Relaxed structures: amorphous Si73Ca27 oxynitride with 17% N

A learned potential made each cell by melting and quenching, and DFT then relaxed it at 0 K.

A cell of the glass, with its volume free (Ca10N10O49Si27), relaxed in r2SCAN+rVV10:
96
Lattice="10.8257 0 0 0 10.8257 0 0 0 10.8257" pbc="T T T"
Ca 8.2 5.512 0.119
Ca 0.122 8.538 0.216
O 10.553 2.477 0.739
Si 0.627 1.073 0.837
O 6.507 1.228 0.817
O 4.96 7.875 0.763
Si 5.358 10.789 0.839
Si 2.942 3.02 0.947
Ca 3.004 6.415 1.041
N 3.757 10.653 0.979
Si 0.335 3.953 1.067
O 9.644 6.93 1.289
O 1.917 4.33 1.377
Si 5.48 4.668 1.429
O 2.139 8.495 1.387
O 4.428 3.369 1.546
N 10.8 10.524 1.543
N 1.969 1.821 1.72
O 6.994 4.245 1.76
O 6.303 9.84 1.83
Si 3.01 9.675 2.099
Si 5.577 8.444 2.17
O 10.287 4.554 2.256
Si 10.055 6.133 2.59
O 4.838 5.567 2.719
O 4.206 8.845 2.986
Ca 6.86 2.48 3.08
O 6.452 7.459 3.083
Si 0.425 10.353 3.143
O 0.645 6.713 3.188
Si 1.809 1.434 3.349
N 2.177 10.542 3.37
O 0.206 1.071 3.817
O 9.034 6.045 3.827
Si 5.668 6.29 3.97
O 10.78 9.093 4.073
O 2.137 2.763 4.197
O 8.565 3.311 4.336
Si 0.744 7.72 4.436
O 2.609 5.404 4.612
O 5.314 2.571 4.662
Si 8.331 4.853 4.692
O 6.753 5.287 4.657
O 2.279 7.942 4.903
Si 2.111 4.006 5.216
N 4.771 6.942 5.237
Ca 4.419 9.507 5.185
Si 3.175 6.663 5.504
O 6.604 9.116 5.598
Ca 9.932 1.675 5.749
O 0.576 4.296 5.72
O 3.591 0.997 5.793
O 0.043 7.081 5.782
Si 4.394 2.434 5.927
O 3.215 3.556 6.332
N 8.944 5.203 6.315
O 9.019 10.464 6.306
Si 10.604 5.589 6.446
O 0.955 0.347 6.488
Si 7.513 9.977 6.584
Si 2.512 0.31 6.861
O 6.616 0.5 6.908
O 7.903 2.85 6.998
O 2.771 6.449 7.073
Ca 6.25 7.199 7.121
O 3.179 9.692 7.102
O 5.227 2.594 7.367
Ca 10.796 9.249 7.362
Si 6.691 1.937 7.584
Si 8.067 4.415 7.559
O 6.678 5.072 7.949
O 7.468 9.033 7.947
N 0.389 5.696 8.03
O 2.723 1.192 8.204
Si 1.851 6.622 8.466
O 0.64 2.977 8.638
O 1.548 8.162 8.848
O 9.083 4.28 8.854
Ca 4.327 4.538 8.867
Si 10.732 4.39 9.008
O 4.883 7.497 8.96
O 7.064 1.866 9.161
O 9.708 8.543 9.188
Si 1.872 2.024 9.291
Ca 3.573 9.385 9.346
Si 8.149 8.807 9.449
O 2.574 5.865 9.671
O 5.655 10.519 10.014
O 1.079 0.806 10.106
N 2.967 2.926 10.129
O 8.209 10.384 10.099
Si 7.017 0.624 10.169
N 7.335 7.552 10.201
Si 5.724 7.087 10.291
O 10.788 4.831 10.565
N 5.403 5.47 10.785

A cell of the glass, with its volume free (Ca10N10O49Si27), relaxed in r2SCAN+rVV10:
96
Lattice="10.9806 0 0 0 10.9806 0 0 0 10.9806" pbc="T T T"
O 3.786 0.145 0.024
O 1.161 0.73 0.139
O 7.038 5.183 0.081
Si 8.71 9.541 0.345
Si 4.492 9.639 0.282
O 3.181 2.565 0.429
Si 2.598 1.086 0.731
O 5.696 7.136 1.006
O 3.191 8.883 1.014
N 7.953 8.303 1.149
N 4.534 4.737 1.218
O 9.172 10.804 1.346
O 9.989 3.019 1.416
Si 6.062 5.578 1.387
Si 0.836 5.998 1.47
O 5.564 9.727 1.478
O 1.328 7.54 1.886
Si 6.427 8.385 1.875
O 10.295 5.89 1.952
O 2.66 0.797 2.322
Si 2.811 8.029 2.338
O 1.902 5.016 2.351
Si 3.532 5.172 2.55
O 3.772 6.793 2.7
O 6.803 5.49 2.787
Si 10.183 2.664 2.948
Si 8.81 10.882 2.935
Ca 8.726 7.054 3.082
O 9.433 1.295 3.393
O 0.797 2.41 3.367
O 7.308 10.737 3.424
N 6.449 8.14 3.528
O 9.606 9.605 3.619
Si 1.817 1.119 3.669
O 2.749 8.802 3.748
O 3.964 4.615 3.978
O 0.884 10.814 3.972
O 9.658 3.717 4.137
Si 6.538 9.606 4.401
Ca 5.518 6.345 4.73
Si 10.784 9.865 4.7
O 2.732 1.661 4.85
Ca 2.056 3.845 4.801
O 0.406 8.34 4.888
O 5.212 10.274 4.919
Si 2.024 8.389 5.126
O 7.611 9.191 5.604
Si 9.578 3.402 5.737
O 2.49 6.941 5.741
Ca 4.461 0.821 6.121
O 9.365 1.857 6.096
O 10.363 10.435 6.131
O 2.209 9.592 6.18
O 0.096 3.821 6.319
O 8.524 4.307 6.536
O 7.732 6.678 6.54
Si 7.258 8.292 6.92
Si 10.085 0.754 7.1
O 2.399 3.378 7.12
O 4.002 5.364 7.116
N 5.632 8.05 7.19
Si 2.888 6.573 7.327
O 0.562 1.493 7.461
Si 0.873 3.057 7.557
Si 8.133 5.477 7.599
O 4.763 2.666 7.721
Si 2.388 9.471 7.803
Si 3.78 3.896 7.894
O 6.611 0.105 7.966
O 3.779 10.38 8.005
O 1.576 5.914 8.085
N 3.171 7.985 8.165
Si 4.695 8.839 8.29
N 8.142 8.786 8.257
N 9.344 0.405 8.5
O 6.826 4.906 8.494
Ca 10.266 8.081 8.541
Si 7.95 10.457 8.625
O 9.168 5.973 8.729
O 1.081 9.606 8.671
O 0.62 3.701 9.035
Ca 5.26 0.976 9.307
N 3.271 4.392 9.498
Si 1.614 5.007 9.496
Si 6.963 3.999 9.873
Ca 6.908 7.466 9.899
N 5.152 9.049 9.882
O 8.278 3.139 9.982
O 5.56 3.204 10.265
O 7.762 10.445 10.316
Ca 9.827 1.435 10.577
O 10.033 8.98 10.598
N 0.958 5.721 10.811
Si 4.101 3.769 10.868
Ca 1.122 9.458 10.915
Ca 9.638 4.817 10.956

A cell of the glass, with its volume free (Ca10N10O49Si27), relaxed in r2SCAN+rVV10:
96
Lattice="11.0341 0 0 0 11.0341 0 0 0 11.0341" pbc="T T T"
O 1.798 7.534 0.124
Ca 10.482 7.574 0.146
Ca 4.866 10.957 0.063
Si 7.704 8.816 0.203
N 7.187 10.403 0.206
Si 3.07 8.314 0.807
N 1.844 3.105 0.969
Ca 1.898 5.421 1.129
Ca 6.359 5.53 1.073
O 10.685 5.576 1.319
N 5.57 2.483 1.47
O 8.48 8.259 1.492
O 10.903 9.31 1.563
Ca 9.131 0.028 1.71
O 0.734 0.734 1.667
O 8.17 4.44 1.72
N 2.696 9.722 1.732
O 3.505 7.1 1.956
Si 1.851 1.903 2.116
Si 1.075 10.202 2.098
O 3.211 1.075 2.405
Si 9.603 5.106 2.416
O 5.324 10.853 2.391
O 7.696 1.623 2.634
Si 5.978 1.42 2.654
Si 8.152 3.184 2.944
N 9.893 3.457 2.937
Si 3.745 10.631 2.914
O 5.482 5.92 3.151
O 2.801 5.028 3.257
Si 3.946 6.263 3.328
O 9.203 6.215 3.507
Ca 9.725 8.449 3.467
N 1.498 2.556 3.625
O 0.828 10.253 3.729
O 8.903 10.51 3.867
O 5.554 1.542 4.203
Si 10.946 2.947 4.16
O 7.399 3.727 4.197
Si 2.213 3.913 4.359
N 3.47 10.015 4.428
Ca 7.199 5.769 4.705
O 10.188 1.71 4.831
O 3.667 6.869 4.818
Si 1.888 9.761 4.877
N 0.633 4.293 5.023
O 1.421 8.149 4.968
Si 9.078 0.518 5.079
O 3.43 3.793 5.406
O 7.771 1.269 5.625
Si 6.138 1.26 5.723
Si 2.474 7.286 5.872
O 6.729 7.389 6.149
Ca 5 9.028 6.088
O 9.819 10.691 6.241
O 1.433 10.343 6.332
O 5.678 10.965 6.415
O 5.531 2.562 6.544
Si 0.469 4.957 6.553
O 1.627 6.124 6.64
Si 4.094 3.207 6.781
O 10.029 5.458 6.946
O 3.135 8.108 7.063
Si 0.115 10.835 7.11
O 2.963 2.187 7.393
O 0.379 1.343 7.478
O 8.461 8.843 7.468
Si 7.345 7.67 7.593
O 0.966 3.906 7.679
O 4.288 4.465 7.795
Si 1.461 2.407 7.959
O 8.082 6.44 8.35
O 10.743 9.941 8.438
Si 9.617 5.815 8.542
O 6.059 8.3 8.479
Si 9.118 9.698 8.66
O 8.349 0.073 8.85
Ca 1.974 7.312 8.851
O 10.778 6.862 9.033
Si 4.441 4.857 9.365
O 4.43 6.489 9.44
O 9.559 4.572 9.52
O 1.455 2.27 9.578
Si 5.281 7.841 9.846
O 6.409 1.574 10.012
O 2.915 4.495 10.027
O 8.899 8.795 10.03
Si 7.753 0.661 10.264
N 5.63 4.263 10.326
O 3.969 2.07 10.383
Si 2.595 2.929 10.547
N 4.173 8.786 10.651
Si 5.519 2.695 10.873
Ca 10.304 3.185 10.934
O 6.574 7.594 10.885
O 8.948 1.455 11.006

A cell of the glass, with its volume free (Ca10N10O49Si27), relaxed in r2SCAN+rVV10:
96
Lattice="10.844 0 0 0 10.844 0 0 0 10.844" pbc="T T T"
O 0.281 6.963 0.097
Si 7.844 8.389 0.109
O 1.016 9.515 0.117
Si 9.442 3.377 0.501
Si 2.115 10.693 0.496
O 4.565 2.184 0.588
Si 10.769 8.453 0.65
N 6.735 9.523 0.598
O 8.008 4.052 0.744
Si 0.255 5.566 1.03
O 1.092 0.952 1.149
O 3.254 10.022 1.4
O 6.848 1.609 1.532
N 7.814 7.426 1.575
N 9.689 2.263 1.842
Si 5.433 2.414 1.901
O 1.623 5.403 1.882
O 5.558 4.098 2.047
O 9.883 5.827 2.112
Si 6.6 8.673 2.113
O 4.995 8.227 2.234
O 10.37 8.362 2.229
Si 8.212 1.596 2.416
Si 0.381 1.727 2.419
O 1.444 2.95 2.6
Si 9.178 7.244 2.612
Si 3.978 9.383 2.713
O 8.599 0.111 2.944
Ca 7.626 4.886 2.885
Si 1.745 4.469 3.258
O 4.814 10.569 3.424
N 4.862 2.33 3.513
Si 4.832 4.071 3.629
O 3.317 4.59 3.629
O 7.045 9.026 3.59
N 0.192 0.642 3.742
O 7.755 2.541 3.668
O 2.797 8.807 3.658
O 8.744 6.852 4.106
O 2.701 0.827 4.161
Si 9.554 10.814 4.246
Si 4.321 0.971 4.397
O 0.732 4.783 4.402
O 5.904 4.873 4.489
Si 1.367 0.579 4.986
O 9.705 9.347 5.022
Si 2.588 8.7 5.248
Si 8.129 2.515 5.262
N 8.982 1.012 5.497
O 8.637 3.98 5.548
Ca 7.3 8.197 5.488
Ca 10.033 5.661 5.557
O 2.152 7.179 5.602
N 1.349 9.853 5.814
N 4.563 0.895 6.022
O 1.143 1.812 6.026
O 3.993 8.954 6.033
O 6.839 2.311 6.256
Si 10.704 9.082 6.416
Ca 6.327 4.556 6.739
Si 8.541 0.226 6.926
O 6.991 10.587 6.865
Si 5.899 1.102 6.95
O 4.129 4.398 6.987
O 7.961 6.564 7.176
Si 1.747 6.956 7.19
N 0.139 7.591 7.19
O 9.615 9.914 7.411
O 5.801 7.909 7.488
Si 0.814 2.238 7.56
Si 4.291 8.567 7.615
O 10.36 3.216 7.758
O 1.704 5.432 7.759
Ca 3.157 0.688 7.919
O 2.994 7.64 8.019
Si 3.034 4.403 8.113
O 8.594 1.26 8.159
O 2.153 2.948 8.153
Si 6.84 6.924 8.312
O 0.712 0.878 8.376
O 5.567 1.507 8.478
Si 9.01 2.775 8.608
O 8.018 3.988 8.61
O 4.364 9.781 8.613
O 6.006 5.71 8.84
Ca 9.722 5.933 8.903
O 7.749 7.591 9.522
O 3.531 4.42 9.649
Ca 10.087 0.091 9.695
O 9.382 2.247 10.12
Ca 5.883 3.99 10.129
O 2.807 0.631 10.16
Ca 5.213 0.149 10.343
O 9.422 8.97 10.716
Ca 2.39 2.96 10.822
N 10.748 4.322 10.836

A cell of the glass, with its volume free (Ca10N10O49Si27), relaxed in r2SCAN+rVV10:
96
Lattice="10.8823 0 0 0 10.8823 0 0 0 10.8823" pbc="T T T"
O 7.803 3.752 0.012
Si 0.229 10.482 0.133
O 2.764 4.189 0.161
N 0.041 4.549 0.288
Ca 4.442 5.927 0.305
N 5.27 3.646 0.395
Ca 8.794 1.725 0.508
O 1.723 10.804 0.667
Ca 0.623 7.076 1.019
O 3.441 1.755 1.137
Si 3.812 3.302 1.067
O 7.634 7.772 1.104
O 2.857 7.347 1.195
Si 6.712 3.62 1.253
O 10.072 10.744 1.429
O 0.892 2.29 1.462
Si 2.044 1.149 1.723
Si 0.059 3.671 1.753
O 7.066 2.227 1.992
O 9.772 6.65 2.346
O 6.621 4.863 2.38
O 5.018 6.914 2.447
O 9.549 3.295 2.457
O 3.603 4.139 2.49
Si 8.514 7.61 2.464
Si 3.439 7.431 2.68
Si 10.191 10.014 2.92
O 0.924 4.443 2.967
O 8.836 9.111 2.954
N 2.159 0.777 3.325
Si 6.174 6.1 3.322
N 0.706 9.253 3.273
Si 2.447 4.647 3.512
O 7.506 6.974 3.576
N 2.63 6.306 3.788
N 3.211 8.734 3.778
Si 2.084 10.07 3.814
Ca 8.048 2.25 3.943
O 9.781 0.296 4.088
Ca 9.436 5.054 4.184
O 2.62 3.663 4.804
O 5.484 6.112 4.814
Si 2.497 7.588 4.909
O 7.393 4.282 4.976
O 7.47 10.703 5.08
Ca 0.936 1.69 5.263
Si 9.063 10.523 5.43
O 9.823 2.9 5.496
O 5.878 8.732 5.455
O 2.303 10.497 5.57
O 4.955 0.344 5.694
O 9.601 9.053 5.747
O 9.845 6.347 5.847
Si 5.222 7.32 5.848
O 1.169 7.9 5.799
Si 6.195 10.23 5.959
O 3.633 7.468 6.063
Si 3.494 3.563 6.19
O 5.103 3.605 6.205
Si 10.451 7.724 6.21
Si 6.745 3.907 6.393
Si 3.494 0.387 6.45
O 9.312 0.652 6.633
O 3.107 2.002 6.585
O 7.467 2.428 6.734
Si 9.144 2.296 6.856
O 2.827 4.836 6.971
O 5.734 7.068 7.365
O 6.554 10.177 7.567
O 0.879 0.754 7.683
O 10.628 7.962 7.846
O 3.64 10.443 7.822
N 6.937 4.689 7.902
Ca 1.616 9.431 7.862
N 9.789 2.739 8.33
Si 2.899 5.82 8.305
Si 5.915 5.86 8.497
O 2.951 7.418 8.517
O 8.953 9.77 8.651
Si 0.224 1.746 8.768
Ca 4.758 8.755 8.781
O 4.375 5.263 8.853
Si 7.484 10.364 8.934
O 1.581 5.363 9.154
Si 9.88 8.545 9.176
Ca 6.28 2.803 9.292
O 1.39 2.719 9.412
Ca 9.111 4.786 9.394
O 7.379 0.897 9.626
O 8.837 7.359 9.692
N 6.202 6.671 9.927
O 6.822 9.212 9.931
O 10.573 0.831 10.075
Si 1.362 4.125 10.21
N 0.145 8.968 10.301
Si 7.369 7.711 10.413

A cell of the glass, with its volume free (Ca10N10O49Si27), relaxed in r2SCAN+rVV10:
96
Lattice="11.05 0 0 0 11.05 0 0 0 11.05" pbc="T T T"
Si 0.336 8.095 0.066
Si 8.632 0.15 0.15
O 1.153 6.705 0.247
O 7.168 10.542 0.237
Si 2.116 1.094 0.289
O 8.829 1.835 0.395
O 3.051 2.428 0.362
O 0.551 1.495 0.49
O 1.291 4.249 0.92
O 8.049 6.443 1.252
Si 10.228 1.529 1.35
Si 2.717 3.653 1.424
N 0.672 9.006 1.427
O 2.544 0.061 1.529
N 9.628 10.919 1.468
O 3.772 4.892 1.583
Si 10.407 9.699 2.295
Si 1.759 9.934 2.332
O 6.172 5.078 2.596
Si 7.68 5.712 2.638
O 10.23 2.314 2.714
O 2.605 2.879 2.835
Ca 7.639 2.489 2.904
Si 4.613 5.48 2.936
O 8.628 4.509 3.059
O 9.485 8.691 3.099
O 0.486 10.561 3.204
O 2.809 9.212 3.316
N 4.519 7.088 3.359
O 5.82 1.489 3.715
O 7.772 6.87 3.833
Ca 10.657 4.301 4.051
Si 3.254 7.793 4.131
O 4.092 4.561 4.189
Ca 3.939 0.264 4.275
Si 9.133 7.671 4.322
O 8.171 0.818 4.405
Si 2.959 3.387 4.39
O 1.957 6.863 4.505
Ca 10.322 0.985 4.585
Si 6.639 0.722 4.909
O 1.554 3.786 5.028
N 10.332 6.747 4.988
O 5.89 10.344 5.106
O 3.599 2.192 5.234
Ca 6.115 8.136 5.235
O 8.369 8.568 5.507
O 1.787 0.103 5.587
O 3.829 8.478 5.579
O 10.46 9.978 5.618
O 10.017 2.813 5.699
Si 0.793 6.972 5.702
Si 0.89 10.049 6.299
O 6.443 1.561 6.351
N 1.368 8.436 6.468
Si 9.281 9.383 6.62
Ca 2.232 2.014 6.893
O 0.838 5.836 6.903
Si 2.994 8.334 7.019
O 8.558 10.739 7.077
Si 9.927 3.153 7.24
Ca 8.864 6.51 7.319
O 6.504 6.96 7.339
O 2.906 4.094 7.622
O 9.033 4.4 7.623
Ca 4.888 5.122 7.619
O 3.341 6.949 7.697
O 0.429 3.344 7.814
O 9.758 8.437 7.757
O 0.559 10.673 7.831
Si 5.94 1.72 7.874
Si 1.44 4.665 7.862
O 4.366 1.105 8.057
O 9.257 1.972 8.211
N 3.062 9.655 8.169
Si 8.545 0.54 8.426
O 6.069 3.232 8.391
N 6.892 0.631 8.879
Si 6.536 7.186 8.999
Si 1.54 10.077 8.966
Si 3.781 10.973 9.016
O 6.579 8.852 9.25
O 1.406 5.156 9.443
Ca 8.071 3.919 9.547
N 7.911 6.398 9.558
O 5.201 6.486 9.594
O 9.256 10.882 9.728
N 2.295 0.325 9.825
O 1.058 8.798 9.824
Ca 3.128 6.879 9.901
Si 6.396 10.328 9.85
O 4.822 10.551 10.165
N 9.951 5.104 10.808
Si 0.533 5.196 10.866
Si 8.914 6.448 10.888
O 9.807 7.878 11.01
